Relaxed point defects in La4LiCu3O4Se4 (P-42m)

Each is one defect in a periodic cell, named by the atoms that it adds and removes. Nearby atoms may have rearranged, and its site needn't be the most stable one. Unless it was free, the lattice is the bulk crystal's, which may come from another functional.

One O vacancy (Cu12La16Li4O15Se16, charge +2), loosely relaxed in r2SCAN:
63
Lattice="-11.4965 0 0 0 -11.4965 0 -5.7483 -5.7483 8.8569" pbc="T T T"
O -2.705 -11.494 0.001
O -8.611 -8.613 0.05
O -2.863 -5.752 -0.001
O -8.622 -5.747 0
O -11.493 -2.711 -0.001
O -2.879 -2.881 0.054
La -4.29 -10.045 1.217
La -7.16 -7.162 1.245
La -1.442 -7.207 1.214
La -10.044 -4.292 1.214
La -4.333 -4.335 1.243
La -7.202 -1.445 1.214
La -9.93 -9.933 1.375
La -1.556 -1.559 1.377
Se -10.087 -12.904 2.905
Se -12.9 -10.091 2.906
Se -4.322 -12.948 2.957
Se -7.169 -10.045 2.961
Se -10.042 -7.169 2.958
Se -4.281 -7.209 2.96
Se -12.945 -4.324 2.96
Se -7.208 -4.285 2.953
Cu -11.49 -14.357 4.411
Cu -8.656 -14.334 4.397
Cu -14.35 -11.497 4.404
Li -11.491 -11.5 4.439
Cu -8.636 -11.503 4.411
Li -5.743 -11.498 4.426
Cu -14.331 -8.659 4.401
Cu -11.497 -8.641 4.404
Cu -8.587 -8.59 4.428
Li -11.492 -5.75 4.427
Li -5.746 -5.748 4.412
Cu -2.906 -2.907 4.427
Cu -5.748 -8.605 4.46
Cu -14.386 -5.739 4.463
Cu -8.6 -5.748 4.455
Cu -5.745 -2.892 4.453
Se -12.955 -12.961 5.89
Se -7.194 -12.926 5.886
Se -4.288 -10.072 5.888
Se -10.032 -10.037 5.888
Se -12.919 -7.203 5.889
Se -7.157 -7.158 5.938
Se -10.064 -4.298 5.886
Se -4.337 -4.335 5.939
La -7.302 -15.693 7.479
La -15.68 -7.315 7.474
La -12.952 -15.794 7.646
La -15.79 -12.959 7.65
La -10.077 -12.91 7.606
La -12.904 -10.085 7.608
La -7.197 -10.036 7.642
La -10.026 -7.205 7.642
O -8.625 -14.365 8.8
O -14.361 -8.628 8.801
O -11.492 -5.748 8.85
O -5.748 -14.542 8.855
O -11.489 -14.376 8.854
O -11.493 -11.498 8.852
O -5.747 -11.493 8.852
O -11.494 -8.618 8.856
O -14.533 -5.75 8.852

One O vacancy (Cu12La16Li4O15Se16, charge +1, atomic moments summing to 0.4 μB), relaxed in r2SCAN:
63
Lattice="-11.4965 0 0 0 -11.4965 0 -5.7483 -5.7483 8.8569" pbc="T T T"
O -11.492 -8.705 0
O -8.616 -8.617 0.019
O -8.62 -5.749 -0.001
O -5.745 -2.874 0
O -2.877 -2.877 0.019
O -2.789 -0.002 0.001
La -4.298 -10.053 1.22
La -7.174 -7.175 1.24
La -1.44 -7.195 1.22
La -10.052 -4.299 1.221
La -4.319 -4.32 1.241
La -7.195 -1.441 1.221
La -9.983 -9.982 1.307
La -1.511 -1.51 1.307
Se -10.076 -12.914 2.91
Se -12.906 -10.085 2.904
Se -4.31 -12.939 2.952
Se -7.182 -10.051 2.955
Se -10.051 -7.184 2.953
Se -4.292 -7.201 2.961
Se -12.937 -4.311 2.955
Se -7.2 -4.294 2.962
Cu -11.479 -14.36 4.423
Cu -8.654 -14.335 4.412
Cu -14.352 -11.489 4.408
Li -11.491 -11.5 4.43
Cu -8.631 -11.512 4.422
Li -5.743 -11.494 4.426
Cu -14.33 -8.66 4.391
Cu -11.504 -8.639 4.407
Cu -8.587 -8.59 4.425
Li -11.496 -5.75 4.427
Cu -8.605 -5.761 4.448
Li -5.744 -5.749 4.424
Cu -5.731 -2.888 4.448
Cu -2.904 -2.906 4.424
Cu -5.754 -8.61 4.455
Cu -14.38 -5.735 4.455
Se -12.947 -12.954 5.887
Se -7.182 -12.936 5.893
Se -4.289 -10.058 5.891
Se -10.037 -10.043 5.887
Se -12.933 -7.204 5.89
Se -7.163 -7.17 5.939
Se -10.054 -4.311 5.893
Se -4.324 -4.33 5.94
La -7.257 -15.734 7.545
La -12.939 -15.804 7.635
La -15.798 -12.946 7.632
La -10.065 -12.925 7.613
La -12.92 -10.071 7.616
La -7.186 -10.051 7.635
La -15.731 -7.26 7.55
La -10.044 -7.193 7.633
O -8.623 -14.367 8.827
O -14.365 -8.625 8.833
O -11.492 -14.371 8.854
O -11.493 -11.497 8.854
O -8.619 -11.498 8.855
O -5.746 -11.496 8.854
O -5.745 -8.54 8.853
O -14.45 -5.749 8.852
O -11.494 -5.748 8.854

One Se vacancy (Cu12La16Li4O16Se15, charge +2), loosely relaxed in r2SCAN:
63
Lattice="-11.4965 0 0 0 -11.4965 0 -5.7483 -5.7483 8.8569" pbc="T T T"
O -11.503 -11.501 0.027
O -8.62 -11.499 0.026
O -5.744 -11.49 0.017
O -2.887 -11.492 0.033
O -11.501 -8.621 0.026
O -8.621 -8.618 0.025
O -5.747 -8.634 0.025
O -2.885 -8.634 0.031
O -11.494 -5.742 0.021
O -8.632 -5.745 0.026
O -11.495 -2.886 0.035
O -8.638 -2.887 0.032
La -10.062 -10.056 1.247
La -7.165 -7.166 1.203
La -1.467 -7.167 1.206
La -4.308 -4.306 1.179
La -7.171 -1.465 1.195
La -1.465 -1.461 1.221
La -4.318 -10.062 1.28
La -10.063 -4.315 1.283
Se -4.329 -7.171 2.928
Se -7.173 -4.325 2.929
Se -4.324 -12.955 2.952
Se -10.09 -12.947 2.993
Se -12.957 -10.089 2.995
Se -7.241 -10.095 3.039
Se -10.092 -7.231 3.039
Se -12.963 -4.312 2.958
Cu -8.339 -11.894 4.186
Cu -11.892 -8.337 4.182
Cu -8.25 -8.25 4.162
Li -11.599 -11.597 4.344
Cu -5.775 -14.368 4.44
Cu -14.342 -14.325 4.44
Cu -5.683 -8.608 4.449
Cu -2.974 -8.568 4.426
Cu -14.37 -5.779 4.442
Li -5.745 -5.746 4.439
Cu -8.576 -2.973 4.417
Cu -2.907 -11.559 4.454
Li -5.7 -11.516 4.472
Li -11.515 -5.696 4.47
Cu -8.608 -5.677 4.454
Cu -11.555 -2.9 4.456
Se -12.894 -12.893 5.945
Se -4.293 -10.058 5.917
Se -10.06 -4.291 5.919
Se -4.288 -4.292 5.892
Se -7.195 -12.939 5.967
Se -12.935 -7.198 5.967
Se -7.189 -7.188 5.97
La -12.958 -15.805 7.649
La -10.051 -13.018 7.649
La -7.111 -10.056 7.642
La -13.018 -10.047 7.645
La -10.052 -7.115 7.65
La -7.174 -15.81 7.662
La -15.805 -12.958 7.652
La -15.804 -7.177 7.667
O -11.489 -11.484 8.765
O -8.63 -11.485 8.771
O -11.483 -8.635 8.771
O -8.633 -8.636 8.775

One Se vacancy (Cu12La16Li4O16Se15, charge -2), loosely relaxed in r2SCAN:
63
Lattice="-11.4965 0 0 0 -11.4965 0 -5.7483 -5.7483 8.8569" pbc="T T T"
O -11.47 -11.464 0.027
O -8.615 -11.451 0.015
O -11.451 -8.613 0.02
O -8.599 -8.596 0.004
La -4.305 -10.033 1.191
La -7.163 -7.161 1.211
La -1.401 -7.17 1.21
La -10.031 -4.296 1.198
La -4.282 -4.287 1.159
La -7.171 -1.394 1.211
La -1.434 -1.437 1.171
La -10.012 -10.013 1.298
Se -10.012 -12.92 2.941
Se -4.263 -12.922 2.882
Se -12.953 -10.023 2.919
Se -10.078 -7.133 2.937
Se -4.296 -7.147 2.91
Se -12.926 -4.253 2.892
Se -7.151 -4.284 2.909
Se -7.154 -10.084 2.956
Cu -2.9 -5.635 4.34
Cu -5.633 -2.895 4.343
Cu -11.476 -14.335 4.384
Cu -8.586 -14.332 4.397
Cu -2.865 -14.343 4.399
Li -5.74 -11.505 4.39
Cu -2.85 -11.495 4.391
Cu -14.325 -8.582 4.389
Cu -5.775 -8.615 4.383
Cu -8.611 -5.761 4.384
Li -11.497 -5.741 4.389
Li -5.741 -5.737 4.419
Li -11.416 -11.383 4.457
Cu -8.642 -11.604 4.801
Cu -11.613 -8.647 4.801
Cu -9.962 -9.956 5.747
Se -7.007 -13.076 5.903
Se -12.903 -12.908 5.864
Se -4.277 -10.04 5.855
Se -7.166 -7.166 5.858
Se -13.077 -7.004 5.898
Se -10.04 -4.277 5.861
Se -4.283 -4.282 5.901
La -7.169 -10.074 7.523
La -10.061 -7.18 7.519
La -12.928 -15.77 7.615
La -7.151 -15.798 7.621
La -15.769 -12.927 7.619
La -9.986 -12.9 7.562
La -12.892 -9.995 7.551
La -15.801 -7.151 7.62
O -8.593 -14.354 8.828
O -11.478 -14.337 8.824
O -14.334 -11.47 8.822
O -11.458 -11.458 8.784
O -8.578 -11.478 8.822
O -5.721 -11.474 8.806
O -14.348 -8.583 8.822
O -11.473 -8.589 8.812
O -8.62 -8.62 8.75
O -5.738 -8.608 8.818
O -11.482 -5.729 8.792
O -8.611 -5.742 8.81

One Se vacancy (Cu12La16Li4O16Se15, charge +1, atomic moments summing to 0.3 μB), loosely relaxed in r2SCAN:
63
Lattice="-11.4965 0 0 0 -11.4965 0 -5.7483 -5.7483 8.8569" pbc="T T T"
O -5.745 -11.494 0.009
O -2.88 -11.499 0.015
O -11.499 -8.625 0.011
O -8.625 -8.622 0.01
O -5.749 -8.633 0.017
O -2.878 -8.632 0.012
O -11.497 -5.749 0.01
O -8.634 -5.747 0.017
O -11.498 -2.881 0.016
O -8.635 -2.881 0.018
O -8.623 -0.005 0.005
O -0.006 -0.006 0.007
La -10.062 -10.061 1.249
La -7.182 -7.179 1.214
La -1.457 -7.183 1.216
La -4.31 -4.308 1.193
La -7.183 -1.454 1.213
La -1.453 -1.452 1.231
La -4.308 -10.063 1.253
La -10.065 -4.308 1.257
Se -4.329 -7.183 2.938
Se -7.185 -4.322 2.942
Se -4.325 -12.953 2.955
Se -10.079 -12.922 2.988
Se -12.935 -10.078 2.989
Se -7.225 -10.077 2.996
Se -10.073 -7.217 3.004
Se -12.961 -4.314 2.96
Cu -8.501 -11.666 4.322
Cu -11.68 -8.489 4.308
Cu -8.497 -8.505 4.327
Cu -11.537 -14.369 4.44
Cu -5.77 -14.373 4.445
Cu -14.347 -14.33 4.444
Cu -14.376 -11.545 4.442
Cu -5.73 -8.619 4.436
Cu -2.908 -8.572 4.414
Cu -14.375 -5.773 4.441
Li -5.753 -5.753 4.439
Cu -8.617 -5.722 4.442
Cu -8.577 -2.899 4.407
Li -5.728 -11.508 4.451
Li -11.429 -11.424 4.471
Li -11.507 -5.722 4.452
Se -12.895 -12.895 5.92
Se -7.206 -12.923 5.938
Se -4.293 -10.052 5.895
Se -12.92 -7.207 5.938
Se -7.216 -7.216 5.922
Se -10.054 -4.289 5.898
Se -4.296 -4.3 5.898
La -12.942 -15.804 7.635
La -7.184 -15.811 7.64
La -10.056 -12.988 7.629
La -15.804 -12.945 7.636
La -12.986 -10.056 7.63
La -7.146 -10.059 7.624
La -15.808 -7.19 7.64
La -10.057 -7.15 7.623
O -11.493 -11.491 8.796
O -8.63 -11.492 8.796
O -11.49 -8.633 8.797
O -8.634 -8.632 8.795

One Se vacancy (Cu12La16Li4O16Se15, charge -1, atomic moments summing to 0.5 μB), loosely relaxed in r2SCAN:
63
Lattice="-11.4965 0 0 0 -11.4965 0 -5.7483 -5.7483 8.8569" pbc="T T T"
O -11.472 -11.469 0.023
O -8.608 -11.459 0.005
O -11.461 -8.608 0.01
O -8.599 -8.597 0.004
La -4.301 -10.029 1.205
La -7.169 -7.166 1.222
La -1.409 -7.163 1.206
La -10.032 -4.299 1.207
La -4.283 -4.285 1.161
La -7.165 -1.406 1.196
La -1.428 -1.431 1.189
La -10.022 -10.018 1.278
Se -4.278 -12.929 2.905
Se -12.943 -10.026 2.943
Se -4.295 -7.152 2.918
Se -12.933 -4.264 2.916
Se -7.155 -4.287 2.918
Se -10.021 -12.909 2.959
Se -7.183 -10.09 2.979
Se -10.084 -7.163 2.973
Cu -11.486 -14.343 4.399
Cu -2.867 -14.341 4.412
Li -5.726 -11.497 4.4
Cu -2.858 -11.504 4.403
Li -11.457 -11.428 4.435
Cu -5.766 -8.615 4.395
Cu -2.858 -8.572 4.394
Cu -8.611 -5.756 4.401
Li -11.492 -5.723 4.401
Li -5.743 -5.742 4.425
Cu -2.88 -5.685 4.389
Cu -8.572 -2.861 4.392
Cu -5.684 -2.879 4.391
Cu -8.571 -11.552 4.536
Cu -11.557 -8.581 4.537
Cu -9.911 -9.912 5.636
Se -7.089 -13.002 5.909
Se -12.902 -12.904 5.88
Se -4.274 -10.04 5.866
Se -7.175 -7.177 5.861
Se -13.001 -7.091 5.905
Se -10.038 -4.272 5.871
Se -4.282 -4.284 5.899
La -12.92 -15.775 7.625
La -7.155 -15.8 7.628
La -15.775 -12.921 7.63
La -10.004 -12.915 7.584
La -7.155 -10.05 7.551
La -12.912 -10.008 7.578
La -15.796 -7.159 7.631
La -10.042 -7.162 7.551
O -8.599 -14.351 8.834
O -11.477 -14.337 8.84
O -14.337 -11.472 8.839
O -11.467 -11.465 8.792
O -8.589 -11.471 8.806
O -5.727 -11.469 8.815
O -14.35 -8.599 8.836
O -11.466 -8.598 8.796
O -8.611 -8.61 8.77
O -5.737 -8.61 8.833
O -11.472 -5.726 8.81
O -8.612 -5.737 8.831

One Se vacancy (Cu12La16Li4O16Se15, charge -3, atomic moments summing to 0.5 μB), loosely relaxed in r2SCAN:
63
Lattice="-11.4965 0 0 0 -11.4965 0 -5.7483 -5.7483 8.8569" pbc="T T T"
O -11.451 -11.449 0.016
O -8.619 -11.439 0.014
O -11.442 -8.615 0.017
O -2.811 -5.742 0.023
O -5.74 -2.817 0.016
La -4.283 -4.28 1.147
La -4.304 -10.034 1.165
La -7.174 -7.17 1.202
La -1.386 -7.179 1.216
La -10.031 -4.298 1.161
La -7.18 -1.384 1.212
La -1.413 -1.413 1.178
La -10.013 -10.009 1.327
Se -10.043 -12.986 2.857
Se -4.275 -12.917 2.895
Se -7.142 -10.072 2.941
Se -12.999 -10.048 2.86
Se -10.067 -7.117 2.924
Se -4.29 -7.148 2.918
Se -12.925 -4.265 2.905
Se -7.151 -4.279 2.916
Cu -2.894 -5.644 4.349
Cu -5.641 -2.89 4.35
Cu -11.472 -14.339 4.393
Cu -8.613 -14.306 4.388
Cu -2.864 -14.339 4.394
Cu -14.348 -11.488 4.397
Li -5.753 -11.492 4.394
Li -11.379 -11.371 4.406
Cu -14.306 -8.606 4.386
Cu -5.755 -8.612 4.388
Li -11.485 -5.753 4.394
Cu -8.609 -5.74 4.384
Li -5.736 -5.732 4.416
Cu -8.716 -11.59 4.793
Cu -11.582 -8.713 4.796
Se -7.025 -13.066 5.888
Se -12.9 -12.905 5.851
Cu -9.996 -9.999 5.925
Se -4.28 -10.041 5.863
Se -7.161 -7.158 5.85
Se -13.066 -7.023 5.886
Se -10.038 -4.278 5.866
Se -4.28 -4.279 5.898
La -12.842 -9.989 7.545
La -7.23 -10.049 7.522
La -10.04 -7.236 7.525
La -12.919 -15.772 7.609
La -7.155 -15.797 7.623
La -15.773 -12.915 7.616
La -9.984 -12.849 7.55
La -15.794 -7.156 7.619
O -14.357 -14.353 8.85
O -11.48 -14.336 8.803
O -8.59 -14.342 8.813
O -14.331 -11.477 8.799
O -11.476 -11.477 8.83
O -5.732 -11.478 8.788
O -14.338 -8.581 8.805
O -5.733 -8.608 8.79
O -11.487 -5.731 8.781
O -8.608 -5.735 8.789
O -8.583 -8.586 8.853

One La vacancy (Cu12La15Li4O16Se16, charge -3), loosely relaxed in r2SCAN:
63
Lattice="-11.4965 0 0 0 -11.4965 0 -5.7483 -5.7483 8.8569" pbc="T T T"
O -5.721 -11.504 0.029
O -2.906 -11.505 0.032
O -5.719 -8.625 0.036
O -2.909 -8.623 0.028
O -2.876 -5.753 0.024
O -11.501 -5.718 0.03
O -8.621 -5.723 0.031
O -5.75 -5.749 0.021
O -11.505 -2.907 0.036
O -8.624 -2.912 0.032
O -5.748 -2.878 0.023
O -2.873 -2.876 0.022
La -7.255 -7.257 1.231
La -1.375 -7.253 1.219
La -4.308 -4.309 1.238
La -7.252 -1.384 1.224
La -1.39 -1.386 1.237
La -4.311 -10.059 1.257
La -10.059 -4.313 1.259
Se -10.039 -12.956 2.934
Se -7.151 -10.051 2.946
Se -12.955 -10.035 2.934
Se -10.054 -7.155 2.945
Se -4.32 -12.94 2.978
Se -4.314 -7.161 2.957
Se -12.945 -4.311 2.978
Se -7.167 -4.313 2.966
Li -11.449 -11.45 4.338
Cu -11.446 -14.363 4.419
Cu -14.351 -14.344 4.437
Cu -8.612 -11.456 4.406
Li -5.753 -11.486 4.44
Cu -2.865 -11.45 4.415
Cu -8.655 -8.66 4.375
Cu -5.722 -8.659 4.418
Cu -2.918 -8.665 4.395
Cu -11.464 -8.613 4.407
Li -11.487 -5.755 4.435
Li -5.761 -5.766 4.442
Cu -8.66 -5.731 4.419
Cu -8.675 -2.921 4.402
Cu -5.767 -14.364 4.46
Cu -14.361 -5.773 4.45
Se -12.897 -12.898 5.856
Se -7.236 -12.925 5.869
Se -10.06 -10.062 5.907
Se -4.315 -10.068 5.946
Se -12.921 -7.232 5.872
Se -7.216 -7.221 5.864
Se -10.076 -4.327 5.946
Se -4.302 -4.311 5.881
La -12.999 -15.808 7.679
La -7.135 -15.811 7.672
La -15.811 -13 7.68
La -10.063 -12.957 7.664
La -12.951 -10.061 7.662
La -7.176 -10.066 7.665
La -10.058 -7.184 7.664
La -15.799 -7.145 7.67
O -5.881 -14.253 8.7
O -14.249 -14.248 8.711
O -14.246 -5.884 8.704
O -5.885 -5.895 8.701

One Cu vacancy (Cu11La16Li4O16Se16, charge -1), loosely relaxed in r2SCAN:
63
Lattice="-11.4965 0 0 0 -11.4965 0 -5.7483 -5.7483 8.8569" pbc="T T T"
O -11.482 -11.498 0.005
O -5.761 -11.49 0.01
O -2.873 -11.498 0.017
O -11.484 -8.631 0.036
O -2.873 -8.615 0.004
O -2.873 -5.746 0.001
O -5.758 -2.863 0.035
O -2.868 -2.878 0.009
La -4.32 -10.043 1.23
La -7.181 -7.198 1.209
La -1.442 -7.185 1.232
La -10.062 -4.295 1.211
La -4.316 -4.306 1.228
La -1.42 -1.442 1.232
La -10.04 -10.063 1.253
La -7.204 -1.437 1.253
Se -10.057 -12.996 2.916
Se -7.188 -9.992 2.919
Se -10.068 -7.159 2.938
Se -4.294 -7.173 2.948
Se -7.179 -4.332 2.945
Se -4.328 -12.92 2.961
Se -12.919 -10.06 2.965
Se -12.954 -4.311 2.953
Cu -11.469 -14.366 4.427
Cu -5.76 -14.364 4.445
Cu -2.884 -14.354 4.416
Cu -14.369 -11.497 4.435
Li -11.37 -11.498 4.426
Li -5.871 -11.496 4.431
Cu -11.471 -8.629 4.44
Cu -8.633 -8.625 4.414
Cu -5.758 -8.626 4.423
Cu -2.882 -8.631 4.416
Cu -8.621 -5.753 4.434
Cu -14.368 -5.749 4.433
Li -11.503 -5.749 4.428
Li -5.739 -5.748 4.43
Cu -8.619 -2.867 4.417
Se -7.191 -13 5.935
Se -12.919 -12.932 5.885
Se -4.32 -10.065 5.889
Se -10.049 -9.999 5.933
Se -12.95 -7.186 5.902
Se -7.178 -7.17 5.905
Se -10.059 -4.335 5.908
Se -4.288 -4.315 5.903
La -12.931 -15.8 7.623
La -7.18 -15.802 7.642
La -15.816 -12.943 7.624
La -10.035 -12.931 7.605
La -7.2 -10.069 7.602
La -12.917 -10.047 7.627
La -15.806 -7.193 7.626
La -10.06 -7.198 7.646
O -14.376 -14.376 8.844
O -11.48 -14.361 8.817
O -14.368 -11.495 8.841
O -11.486 -11.494 8.842
O -5.759 -11.5 8.847
O -14.369 -8.615 8.846
O -5.761 -8.633 8.819
O -14.366 -5.749 8.856

One interstitial O atom (Cu12La16Li4O17Se16, charge -2), loosely relaxed in r2SCAN:
65
Lattice="-11.4965 0 0 0 -11.4965 0 -5.7483 -5.7483 8.8569" pbc="T T T"
O -5.741 -11.491 0.032
O -2.866 -11.448 0.018
O -0.039 -8.624 0.018
O -11.493 -5.744 0.034
O -11.45 -2.876 0.015
O -8.614 -0.041 0.016
La -4.289 -10.018 1.236
La -7.193 -7.197 1.175
La -1.468 -7.199 1.23
La -10.021 -4.292 1.236
La -4.293 -4.295 1.174
La -7.196 -1.47 1.23
La -10.157 -10.166 1.262
La -1.327 -1.331 1.264
O -11.489 -11.497 2.361
Se -4.314 -12.925 2.92
Se -7.177 -10.049 2.925
Se -10.059 -7.174 2.921
Se -4.416 -7.072 2.864
Se -7.069 -4.422 2.869
Se -12.936 -4.31 2.927
Se -9.638 -13.347 3.237
Se -13.337 -9.647 3.228
Li -11.49 -11.497 4.167
Li -5.741 -11.491 4.411
Cu -2.913 -11.517 4.446
Cu -11.471 -8.576 4.447
Cu -8.618 -8.609 4.398
Cu -5.783 -8.602 4.404
Cu -8.6 -5.798 4.403
Li -11.495 -5.748 4.41
Cu -2.888 -5.704 4.404
Cu -5.693 -2.889 4.401
Cu -2.888 -2.871 4.398
Cu -8.576 -11.469 4.457
Li -5.74 -5.75 4.452
Cu -11.512 -2.914 4.458
Cu -3.218 -8.27 4.591
Cu -8.263 -3.229 4.595
Se -12.925 -12.926 5.848
Se -10.063 -10.06 5.845
Se -7.102 -12.936 5.931
Se -4.376 -10.051 5.937
Se -7.202 -7.21 5.893
Se -12.935 -7.111 5.937
Se -10.05 -4.387 5.931
Se -4.282 -4.287 5.893
La -7.195 -15.789 7.582
La -10.051 -12.932 7.575
La -12.925 -10.06 7.58
La -15.781 -7.203 7.588
La -12.952 -15.82 7.66
La -15.816 -12.954 7.662
La -7.166 -10.04 7.657
La -10.03 -7.175 7.663
O -5.744 -5.748 8.56
O -11.479 -14.364 8.82
O -14.349 -14.347 8.801
O -8.644 -14.343 8.819
O -14.36 -11.485 8.825
O -11.491 -11.496 8.78
O -8.622 -11.505 8.822
O -14.343 -8.646 8.828
O -11.5 -8.628 8.823
O -8.635 -8.639 8.802

One interstitial O atom (Cu12La16Li4O17Se16, charge -1, atomic moments summing to 0.8 μB), loosely relaxed in r2SCAN:
65
Lattice="-11.4965 0 0 0 -11.4965 0 -5.7483 -5.7483 8.8569" pbc="T T T"
O -5.742 -11.494 0.002
O -2.858 -11.462 0.017
O -0.027 -8.632 0.017
O -11.492 -5.747 0.004
O -11.461 -2.87 0.014
O -8.62 -0.029 0.014
La -4.304 -10.033 1.215
La -7.193 -7.197 1.184
La -1.455 -7.185 1.215
La -10.031 -4.307 1.217
La -4.291 -4.295 1.183
La -7.181 -1.459 1.215
La -10.127 -10.135 1.259
La -1.356 -1.363 1.261
O -11.515 -11.471 2.499
Se -4.307 -12.923 2.922
Se -7.18 -10.054 2.925
Se -10.059 -7.18 2.922
Se -4.381 -7.108 2.867
Se -7.1 -4.389 2.869
Se -12.93 -4.307 2.926
Se -9.733 -13.252 3.158
Se -13.26 -9.728 3.174
Li -11.492 -11.495 4.295
Li -5.743 -11.494 4.405
Cu -8.614 -8.606 4.395
Cu -5.783 -8.608 4.405
Cu -8.604 -5.79 4.4
Li -11.492 -5.747 4.404
Li -5.74 -5.749 4.428
Cu -2.882 -5.704 4.404
Cu -5.699 -2.886 4.398
Cu -2.887 -2.877 4.395
Cu -8.571 -11.485 4.46
Cu -2.921 -11.508 4.461
Cu -11.479 -8.57 4.458
Cu -11.497 -2.92 4.461
Cu -3.174 -8.315 4.57
Cu -8.324 -3.167 4.553
Se -12.932 -12.939 5.856
Se -7.129 -12.942 5.914
Se -10.049 -10.053 5.856
Se -4.354 -10.052 5.919
Se -7.19 -7.197 5.885
Se -12.934 -7.137 5.918
Se -10.045 -4.362 5.915
Se -4.293 -4.298 5.887
La -12.953 -15.813 7.647
La -7.189 -15.796 7.594
La -10.052 -12.933 7.59
La -12.925 -10.061 7.587
La -7.173 -10.035 7.648
La -15.787 -7.198 7.599
La -15.806 -12.96 7.651
La -10.025 -7.183 7.652
O -5.741 -5.751 8.651
O -14.352 -14.354 8.813
O -11.486 -14.367 8.821
O -8.636 -14.35 8.824
O -14.359 -11.492 8.822
O -11.491 -11.495 8.795
O -8.619 -11.5 8.822
O -14.346 -8.641 8.827
O -11.493 -8.628 8.822
O -8.63 -8.634 8.814

One interstitial Se atom (Cu12La16Li4O16Se17, charge -2), loosely relaxed in r2SCAN:
65
Lattice="-11.4965 0 0 0 -11.4965 0 -5.7483 -5.7483 8.8569" pbc="T T T"
O -5.809 -2.812 0.146
O -2.835 -2.848 0.083
O -5.824 -5.826 0.202
O -2.799 -5.817 0.16
La -10.051 -10.068 1.048
La -4.287 -10.091 1.151
La -7.231 -7.237 1.23
La -1.391 -7.221 1.238
La -10.086 -4.295 1.17
La -4.311 -4.325 1.205
La -7.211 -1.398 1.244
La -1.429 -1.436 1.212
Se -10.152 -13.129 2.838
Se -13.131 -10.14 2.837
Se -6.838 -10.048 2.783
Se -10.069 -6.832 2.798
Se -4.301 -12.95 2.94
Se -4.275 -7.164 2.945
Se -12.966 -4.299 2.963
Se -7.173 -4.26 2.96
Se -9.817 -9.813 3.89
Cu -8.204 -8.188 4.162
Cu -11.815 -8.612 4.326
Cu -2.87 -14.337 4.422
Li -5.733 -11.489 4.402
Cu -2.91 -11.542 4.446
Cu -2.939 -8.673 4.377
Cu -5.66 -8.623 4.401
Li -11.498 -5.717 4.417
Li -5.743 -5.744 4.39
Cu -2.87 -5.748 4.412
Cu -8.625 -5.644 4.396
Cu -8.716 -2.918 4.387
Cu -5.695 -2.877 4.408
Cu -8.72 -11.813 4.489
Li -11.483 -11.456 4.452
Cu -11.538 -2.904 4.457
Se -7.193 -12.95 5.867
Se -12.92 -12.92 5.902
Se -4.302 -10.075 5.927
Se -12.923 -7.218 5.876
Se -7.137 -7.148 5.935
Se -10.068 -4.311 5.937
Se -4.29 -4.313 5.882
Se -10.145 -10.167 6.795
La -12.908 -15.811 7.568
La -7.205 -15.813 7.565
La -15.796 -12.918 7.579
La -7.233 -10.086 7.633
La -10.068 -7.251 7.632
La -15.795 -7.225 7.562
La -10.057 -12.948 7.718
La -12.926 -10.069 7.711
O -14.358 -14.368 8.752
O -11.508 -14.397 8.798
O -8.578 -14.391 8.827
O -5.753 -14.366 8.758
O -14.388 -11.507 8.808
O -5.764 -11.508 8.784
O -14.383 -8.594 8.836
O -5.767 -8.619 8.775
O -14.348 -5.774 8.756
O -11.502 -5.775 8.777
O -8.607 -5.788 8.77
O -5.764 -5.778 8.757

One interstitial Se atom (Cu12La16Li4O16Se17, charge -1, atomic moments summing to 0.7 μB), relaxed in r2SCAN:
65
Lattice="-11.4965 0 0 0 -11.4965 0 -5.7483 -5.7483 8.8569" pbc="T T T"
O -5.799 -5.803 0.132
O -2.839 -5.801 0.119
O -2.856 -2.861 0.077
O -5.792 -2.848 0.114
La -10.06 -10.065 1.177
La -4.301 -10.095 1.186
La -7.209 -7.21 1.21
La -1.428 -7.204 1.232
La -10.089 -4.299 1.186
La -4.315 -4.321 1.241
La -7.2 -1.428 1.223
La -1.444 -1.446 1.218
Se -10.122 -13.095 2.841
Se -13.11 -10.123 2.844
Se -6.933 -10.096 2.811
Se -10.084 -6.92 2.809
Se -4.298 -7.178 2.935
Se -7.177 -4.285 2.941
Se -4.306 -12.956 2.951
Se -12.956 -4.3 2.962
Cu -8.43 -11.79 4.108
Cu -11.813 -8.435 4.117
Cu -8.18 -8.174 4.08
Se -9.836 -9.808 4.209
Cu -5.747 -14.366 4.429
Cu -14.361 -14.346 4.427
Li -11.53 -11.533 4.354
Li -5.699 -11.505 4.428
Cu -5.668 -8.638 4.4
Cu -2.924 -8.645 4.39
Li -5.753 -5.753 4.399
Cu -2.871 -5.762 4.421
Li -11.495 -5.7 4.43
Cu -8.629 -5.66 4.398
Cu -8.657 -2.908 4.388
Cu -2.902 -11.535 4.455
Cu -11.514 -2.902 4.458
Se -12.917 -12.929 5.905
Se -7.215 -12.921 5.872
Se -4.303 -10.068 5.924
Se -12.918 -7.217 5.877
Se -7.155 -7.164 5.929
Se -10.054 -4.306 5.927
Se -4.302 -4.311 5.877
Se -10.152 -10.174 6.736
La -12.937 -15.816 7.594
La -7.187 -15.816 7.599
La -15.809 -12.944 7.595
La -7.22 -10.082 7.641
La -15.809 -7.198 7.592
La -10.069 -7.236 7.637
La -10.058 -12.974 7.675
La -12.957 -10.068 7.675
O -14.378 -14.381 8.807
O -11.509 -14.401 8.823
O -8.6 -14.393 8.833
O -5.748 -14.378 8.812
O -14.392 -11.511 8.819
O -5.769 -11.508 8.796
O -14.389 -8.605 8.828
O -5.77 -8.619 8.798
O -14.373 -5.756 8.808
O -11.502 -5.773 8.787
O -8.617 -5.78 8.796
O -5.753 -5.758 8.814
